Relaxed structures from a DFT study of N2 adsorbed on β-Si3N4(0001) with 6.0 F and 6.0 NH per nm²

They can include metastable forms and reference structures, such as a clean host or a free molecule. Learned potentials proposed many of the starting structures, and made any amorphous part.

A slab (F9H27N62Si45), relaxed in r2SCAN+rVV10 with the first 60 atoms held:
143
Lattice="13.1581 0 0 -6.5791 11.3953 0 0 0 25" pbc="T T F"
H 10.907 0.976 5
H 6.859 1.361 5
H 1.971 1.461 5
H 4.328 4.775 5
H 0.28 5.159 5
H 8.55 5.26 5
H -2.251 8.573 5
H 6.859 8.957 5
H 1.971 9.058 5
H 4.546 1.866 5.36
H -0.657 2.727 5.36
H 9.268 3.005 5.359
H -2.033 5.664 5.36
H 5.922 6.525 5.36
H 2.689 6.803 5.359
H 4.546 9.463 5.36
H -0.657 10.323 5.36
H -3.89 10.602 5.359
N 8.772 0 6.197
Si 10.487 0.212 6.197
Si 7.731 1.379 6.197
Si 1.52 2.207 6.197
N -0.203 2.392 6.197
N 4.609 2.426 6.197
N 8.752 2.779 6.197
N 2.193 3.798 6.197
Si 3.908 4.011 6.197
Si 1.152 5.177 6.197
Si 8.099 6.006 6.197
N -1.97 6.225 6.197
N 6.376 6.191 6.197
N 2.173 6.577 6.197
N -4.386 7.597 6.197
Si -2.672 7.809 6.197
Si 7.731 8.975 6.197
Si 1.52 9.804 6.197
N -0.203 9.989 6.197
N 4.609 10.023 6.197
N -4.406 10.375 6.197
N 4.386 0 7.649
N 10.985 1.02 7.649
N 1.97 1.372 7.649
N 6.782 1.406 7.649
Si 5.059 1.591 7.649
Si -1.152 2.42 7.649
Si 9.251 3.586 7.649
N -2.193 3.799 7.649
N 4.406 4.818 7.649
N 0.203 5.205 7.649
N 8.549 5.171 7.649
Si -1.52 5.389 7.649
Si 5.427 6.218 7.649
Si 2.672 7.384 7.649
N 4.386 7.597 7.649
N -2.173 8.617 7.649
N 1.97 8.969 7.649
N 6.782 9.003 7.649
Si 5.059 9.188 7.649
Si -1.152 10.017 7.649
Si -3.908 11.183 7.649
N 8.772 0 9.104
Si 10.488 0.202 9.092
Si 7.738 1.385 9.092
Si 1.51 2.211 9.093
N -0.218 2.387 9.104
N 4.621 2.416 9.104
N 8.755 2.794 9.104
N 2.193 3.798 9.104
Si 3.91 4 9.093
Si 1.16 5.184 9.092
Si 8.089 6.01 9.092
N -1.958 6.215 9.104
N 6.36 6.186 9.104
N 2.177 6.592 9.104
N -4.386 7.598 9.104
Si -2.669 7.799 9.092
Si 7.739 8.983 9.093
Si 1.509 9.807 9.093
N -0.219 9.983 9.104
N 4.621 10.013 9.105
N -4.403 10.391 9.104
N 10.949 1.028 10.536
N 1.993 1.398 10.537
N 6.793 1.374 10.537
N 4.372 4.825 10.537
N 0.214 5.17 10.536
N 8.574 5.198 10.536
N -2.207 8.624 10.537
N 1.992 8.995 10.537
N 6.794 8.971 10.538
Si 5.076 1.588 10.57
Si -1.163 2.406 10.57
Si 9.244 3.603 10.569
Si -1.502 5.387 10.569
Si 5.417 6.204 10.571
Si 2.664 7.401 10.571
Si 5.077 9.186 10.572
Si -1.162 10.004 10.57
Si -3.914 11.199 10.57
N 4.386 0 10.67
N -2.193 3.799 10.671
N 4.386 7.597 10.674
N -0.143 2.354 11.944
N 4.608 2.496 11.945
N 8.689 2.745 11.944
N 6.439 6.152 11.946
N -1.967 6.296 11.944
N 2.108 6.542 11.945
N -0.143 9.955 11.946
N 4.611 10.097 11.946
N -4.465 10.34 11.946
Si 10.464 0.231 11.981
Si 7.728 1.353 11.981
Si 1.543 2.218 11.981
Si 3.885 4.026 11.982
Si 1.147 5.148 11.981
Si 8.126 6.017 11.981
Si -2.692 7.825 11.981
Si 7.729 8.949 11.982
Si 1.543 9.816 11.982
N 8.771 0.001 12.134
N 2.192 3.797 12.133
N -4.385 7.597 12.134
H 4.607 1.957 12.802
H -0.61 2.59 12.811
H 9.127 3.031 12.811
H -1.939 5.774 12.811
H 5.973 6.391 12.812
H 2.547 6.826 12.812
H 4.638 9.575 12.812
H -0.61 10.224 12.803
H -3.993 10.605 12.802
F 10.924 1.073 13.255
F 6.775 1.336 13.259
F 2.035 1.402 13.259
F 4.344 4.869 13.255
F 0.188 5.126 13.255
F 8.625 5.197 13.255
F -2.231 8.659 13.259
F 6.769 8.925 13.255
F 2.044 8.997 13.255
N 4.386 0.023 14.569
N 4.398 0.106 15.658

A slab (F9H27N62Si45), relaxed in r2SCAN+rVV10 with the first 60 atoms held:
143
Lattice="13.1581 0 0 -6.5791 11.3953 0 0 0 25" pbc="T T F"
H 10.907 0.976 5
H 6.859 1.361 5
H 1.971 1.461 5
H 4.328 4.775 5
H 0.28 5.159 5
H 8.55 5.26 5
H -2.251 8.573 5
H 6.859 8.957 5
H 1.971 9.058 5
H 4.546 1.866 5.36
H -0.657 2.727 5.36
H 9.268 3.005 5.359
H -2.033 5.664 5.36
H 5.922 6.525 5.36
H 2.689 6.803 5.359
H 4.546 9.463 5.36
H -0.657 10.323 5.36
H -3.89 10.602 5.359
N 8.772 0 6.197
Si 10.487 0.212 6.197
Si 7.731 1.379 6.197
Si 1.52 2.207 6.197
N -0.203 2.392 6.197
N 4.609 2.426 6.197
N 8.752 2.779 6.197
N 2.193 3.798 6.197
Si 3.908 4.011 6.197
Si 1.152 5.177 6.197
Si 8.099 6.006 6.197
N -1.97 6.225 6.197
N 6.376 6.191 6.197
N 2.173 6.577 6.197
N -4.386 7.597 6.197
Si -2.672 7.809 6.197
Si 7.731 8.975 6.197
Si 1.52 9.804 6.197
N -0.203 9.989 6.197
N 4.609 10.023 6.197
N -4.406 10.375 6.197
N 4.386 0 7.649
N 10.985 1.02 7.649
N 1.97 1.372 7.649
N 6.782 1.406 7.649
Si 5.059 1.591 7.649
Si -1.152 2.42 7.649
Si 9.251 3.586 7.649
N -2.193 3.799 7.649
N 4.406 4.818 7.649
N 0.203 5.205 7.649
N 8.549 5.171 7.649
Si -1.52 5.389 7.649
Si 5.427 6.218 7.649
Si 2.672 7.384 7.649
N 4.386 7.597 7.649
N -2.173 8.617 7.649
N 1.97 8.969 7.649
N 6.782 9.003 7.649
Si 5.059 9.188 7.649
Si -1.152 10.017 7.649
Si -3.908 11.183 7.649
N 8.772 0.001 9.104
Si 10.489 0.202 9.093
Si 7.739 1.386 9.093
Si 1.509 2.211 9.093
N -0.219 2.387 9.104
N 4.621 2.416 9.105
N 8.755 2.794 9.104
N 2.192 3.798 9.104
Si 3.909 4 9.092
Si 1.159 5.184 9.093
Si 8.089 6.009 9.093
N -1.958 6.214 9.104
N 6.361 6.185 9.104
N 2.176 6.592 9.104
N -4.386 7.597 9.104
Si -2.669 7.799 9.093
Si 7.739 8.982 9.092
Si 1.51 9.808 9.092
N -0.219 9.984 9.105
N 4.621 10.013 9.104
N -4.403 10.391 9.104
N 10.951 1.027 10.537
N 1.992 1.398 10.537
N 6.794 1.374 10.537
N 4.37 4.827 10.536
N 0.214 5.172 10.537
N 8.572 5.196 10.537
N -2.207 8.623 10.538
N 1.995 8.996 10.536
N 6.793 8.968 10.536
Si 5.077 1.589 10.571
Si -1.162 2.407 10.57
Si 9.245 3.602 10.57
Si -1.503 5.387 10.57
Si 5.416 6.204 10.569
Si 2.665 7.401 10.569
Si 5.077 9.185 10.569
Si -1.162 10.002 10.571
Si -3.915 11.199 10.571
N 4.386 0 10.674
N -2.193 3.798 10.669
N 4.386 7.597 10.67
N -0.143 2.358 11.945
N 4.611 2.5 11.946
N 8.693 2.743 11.946
N 6.436 6.152 11.944
N -1.971 6.294 11.946
N 2.11 6.544 11.944
N -0.14 9.95 11.946
N 4.612 10.094 11.944
N -4.471 10.34 11.945
Si 10.466 0.228 11.981
Si 7.729 1.352 11.982
Si 1.544 2.219 11.982
Si 3.885 4.029 11.981
Si 1.149 5.152 11.981
Si 8.122 6.016 11.981
Si -2.694 7.824 11.982
Si 7.727 8.947 11.981
Si 1.547 9.815 11.981
N 8.773 0 12.134
N 2.192 3.799 12.134
N -4.387 7.596 12.134
H 4.638 1.977 12.812
H -0.61 2.631 12.802
H 9.162 3.011 12.803
H -1.973 5.754 12.803
H 5.969 6.389 12.811
H 2.548 6.83 12.811
H 4.641 9.572 12.811
H -0.606 10.188 12.812
H -4.032 10.624 12.812
F 10.927 1.062 13.259
F 6.77 1.329 13.255
F 2.044 1.4 13.255
F 4.345 4.871 13.255
F 0.196 5.134 13.259
F 8.614 5.199 13.259
F -2.234 8.666 13.255
F 6.768 8.924 13.255
F 2.046 8.996 13.255
N -2.182 3.787 14.566
N -2.153 3.758 15.657

A slab (F9H27N62Si45), relaxed in r2SCAN+rVV10 with the first 60 atoms held:
143
Lattice="13.1581 0 0 -6.5791 11.3953 0 0 0 25" pbc="T T F"
H 10.907 0.976 5
H 6.859 1.361 5
H 1.971 1.461 5
H 4.328 4.775 5
H 0.28 5.159 5
H 8.55 5.26 5
H -2.251 8.573 5
H 6.859 8.957 5
H 1.971 9.058 5
H 4.546 1.866 5.36
H -0.657 2.727 5.36
H 9.268 3.005 5.359
H -2.033 5.664 5.36
H 5.922 6.525 5.36
H 2.689 6.803 5.359
H 4.546 9.463 5.36
H -0.657 10.323 5.36
H -3.89 10.602 5.359
N 8.772 0 6.197
Si 10.487 0.212 6.197
Si 7.731 1.379 6.197
Si 1.52 2.207 6.197
N -0.203 2.392 6.197
N 4.609 2.426 6.197
N 8.752 2.779 6.197
N 2.193 3.798 6.197
Si 3.908 4.011 6.197
Si 1.152 5.177 6.197
Si 8.099 6.006 6.197
N -1.97 6.225 6.197
N 6.376 6.191 6.197
N 2.173 6.577 6.197
N -4.386 7.597 6.197
Si -2.672 7.809 6.197
Si 7.731 8.975 6.197
Si 1.52 9.804 6.197
N -0.203 9.989 6.197
N 4.609 10.023 6.197
N -4.406 10.375 6.197
N 4.386 0 7.649
N 10.985 1.02 7.649
N 1.97 1.372 7.649
N 6.782 1.406 7.649
Si 5.059 1.591 7.649
Si -1.152 2.42 7.649
Si 9.251 3.586 7.649
N -2.193 3.799 7.649
N 4.406 4.818 7.649
N 0.203 5.205 7.649
N 8.549 5.171 7.649
Si -1.52 5.389 7.649
Si 5.427 6.218 7.649
Si 2.672 7.384 7.649
N 4.386 7.597 7.649
N -2.173 8.617 7.649
N 1.97 8.969 7.649
N 6.782 9.003 7.649
Si 5.059 9.188 7.649
Si -1.152 10.017 7.649
Si -3.908 11.183 7.649
N 8.771 0 9.104
Si 10.488 0.202 9.092
Si 7.738 1.385 9.092
Si 1.51 2.211 9.093
N -0.219 2.387 9.104
N 4.621 2.416 9.104
N 8.755 2.794 9.104
N 2.193 3.798 9.104
Si 3.91 4 9.093
Si 1.16 5.184 9.092
Si 8.089 6.01 9.092
N -1.958 6.214 9.104
N 6.36 6.185 9.105
N 2.177 6.592 9.104
N -4.386 7.597 9.104
Si -2.67 7.799 9.092
Si 7.739 8.983 9.093
Si 1.509 9.807 9.093
N -0.219 9.983 9.104
N 4.621 10.013 9.105
N -4.404 10.391 9.104
N 10.949 1.028 10.536
N 1.993 1.398 10.537
N 6.792 1.374 10.537
N 4.372 4.825 10.538
N 0.214 5.17 10.536
N 8.574 5.197 10.536
N -2.207 8.624 10.537
N 1.992 8.995 10.537
N 6.793 8.971 10.538
Si 5.076 1.588 10.57
Si -1.163 2.406 10.569
Si 9.244 3.603 10.569
Si -1.503 5.386 10.569
Si 5.417 6.204 10.571
Si 2.664 7.401 10.571
Si 5.077 9.186 10.571
Si -1.163 10.003 10.57
Si -3.914 11.199 10.57
N 4.386 0 10.669
N -2.193 3.798 10.67
N 4.386 7.597 10.674
N -0.143 2.354 11.944
N 4.608 2.496 11.946
N 8.689 2.745 11.944
N 6.439 6.152 11.946
N -1.968 6.296 11.944
N 2.108 6.542 11.945
N -0.143 9.955 11.946
N 4.611 10.097 11.946
N -4.465 10.34 11.946
Si 10.463 0.23 11.981
Si 7.727 1.353 11.981
Si 1.543 2.218 11.981
Si 3.885 4.026 11.982
Si 1.147 5.148 11.981
Si 8.126 6.016 11.981
Si -2.692 7.824 11.981
Si 7.729 8.949 11.982
Si 1.544 9.816 11.982
N 8.771 0.001 12.134
N 2.192 3.798 12.133
N -4.385 7.597 12.134
H 4.604 1.955 12.803
H -0.61 2.59 12.811
H 9.127 3.031 12.811
H -1.939 5.773 12.811
H 5.973 6.391 12.812
H 2.547 6.826 12.812
H 4.638 9.575 12.812
H -0.61 10.224 12.803
H -3.995 10.607 12.802
F 10.923 1.072 13.255
F 6.774 1.335 13.259
F 2.034 1.402 13.259
F 4.345 4.869 13.255
F 0.188 5.126 13.255
F 8.624 5.197 13.255
F -2.231 8.658 13.259
F 6.769 8.925 13.255
F 2.044 8.997 13.255
N -2.206 11.387 14.57
N 4.418 0 15.661

A slab (F9H27N62Si45), relaxed in r2SCAN+rVV10 with the first 60 atoms held:
143
Lattice="13.1581 0 0 -6.5791 11.3953 0 0 0 25" pbc="T T F"
H 10.907 0.976 5
H 6.859 1.361 5
H 1.971 1.461 5
H 4.328 4.775 5
H 0.28 5.159 5
H 8.55 5.26 5
H -2.251 8.573 5
H 6.859 8.957 5
H 1.971 9.058 5
H 4.546 1.866 5.36
H -0.657 2.727 5.36
H 9.268 3.005 5.359
H -2.033 5.664 5.36
H 5.922 6.525 5.36
H 2.689 6.803 5.359
H 4.546 9.463 5.36
H -0.657 10.323 5.36
H -3.89 10.602 5.359
N 8.772 0 6.197
Si 10.487 0.212 6.197
Si 7.731 1.379 6.197
Si 1.52 2.207 6.197
N -0.203 2.392 6.197
N 4.609 2.426 6.197
N 8.752 2.779 6.197
N 2.193 3.798 6.197
Si 3.908 4.011 6.197
Si 1.152 5.177 6.197
Si 8.099 6.006 6.197
N -1.97 6.225 6.197
N 6.376 6.191 6.197
N 2.173 6.577 6.197
N -4.386 7.597 6.197
Si -2.672 7.809 6.197
Si 7.731 8.975 6.197
Si 1.52 9.804 6.197
N -0.203 9.989 6.197
N 4.609 10.023 6.197
N -4.406 10.375 6.197
N 4.386 0 7.649
N 10.985 1.02 7.649
N 1.97 1.372 7.649
N 6.782 1.406 7.649
Si 5.059 1.591 7.649
Si -1.152 2.42 7.649
Si 9.251 3.586 7.649
N -2.193 3.799 7.649
N 4.406 4.818 7.649
N 0.203 5.205 7.649
N 8.549 5.171 7.649
Si -1.52 5.389 7.649
Si 5.427 6.218 7.649
Si 2.672 7.384 7.649
N 4.386 7.597 7.649
N -2.173 8.617 7.649
N 1.97 8.969 7.649
N 6.782 9.003 7.649
Si 5.059 9.188 7.649
Si -1.152 10.017 7.649
Si -3.908 11.183 7.649
N 8.772 0 9.104
Si 10.488 0.202 9.092
Si 7.738 1.386 9.093
Si 1.51 2.211 9.093
N -0.218 2.387 9.104
N 4.621 2.416 9.104
N 8.755 2.794 9.104
N 2.193 3.798 9.104
Si 3.91 4 9.093
Si 1.16 5.184 9.092
Si 8.089 6.01 9.092
N -1.958 6.215 9.104
N 6.361 6.186 9.104
N 2.177 6.592 9.105
N -4.386 7.598 9.104
Si -2.669 7.8 9.092
Si 7.739 8.983 9.093
Si 1.509 9.808 9.092
N -0.218 9.984 9.104
N 4.621 10.013 9.104
N -4.403 10.391 9.104
N 10.949 1.029 10.536
N 1.993 1.398 10.537
N 6.793 1.374 10.537
N 4.372 4.825 10.537
N 0.214 5.17 10.536
N 8.574 5.198 10.536
N -2.207 8.625 10.537
N 1.992 8.995 10.537
N 6.793 8.971 10.537
Si 5.076 1.589 10.57
Si -1.163 2.407 10.569
Si 9.245 3.603 10.569
Si -1.502 5.387 10.569
Si 5.417 6.204 10.571
Si 2.664 7.401 10.571
Si 5.077 9.186 10.571
Si -1.162 10.004 10.57
Si -3.914 11.199 10.57
N 4.386 0 10.669
N -2.193 3.799 10.67
N 4.386 7.597 10.673
N -0.143 2.355 11.944
N 4.608 2.496 11.946
N 8.69 2.745 11.944
N 6.439 6.153 11.945
N -1.968 6.297 11.944
N 2.108 6.542 11.946
N -0.142 9.956 11.945
N 4.611 10.098 11.945
N -4.466 10.34 11.945
Si 10.464 0.231 11.981
Si 7.728 1.354 11.981
Si 1.543 2.218 11.981
Si 3.885 4.026 11.982
Si 1.147 5.149 11.981
Si 8.126 6.017 11.981
Si -2.692 7.826 11.981
Si 7.729 8.949 11.982
Si 1.544 9.817 11.981
N 8.772 0.002 12.133
N 2.192 3.798 12.133
N -4.385 7.598 12.133
H 4.607 1.956 12.804
H -0.61 2.588 12.811
H 9.127 3.033 12.811
H -1.938 5.774 12.811
H 5.972 6.391 12.812
H 2.547 6.828 12.812
H 4.639 9.575 12.812
H -0.61 10.226 12.802
H -4.003 10.614 12.804
F 10.924 1.073 13.254
F 6.776 1.337 13.26
F 2.034 1.402 13.259
F 4.344 4.87 13.255
F 0.188 5.126 13.255
F 8.625 5.198 13.254
F -2.231 8.66 13.258
F 6.77 8.927 13.255
F 2.044 8.998 13.255
N -2.192 11.384 14.571
N -2.176 11.319 15.661
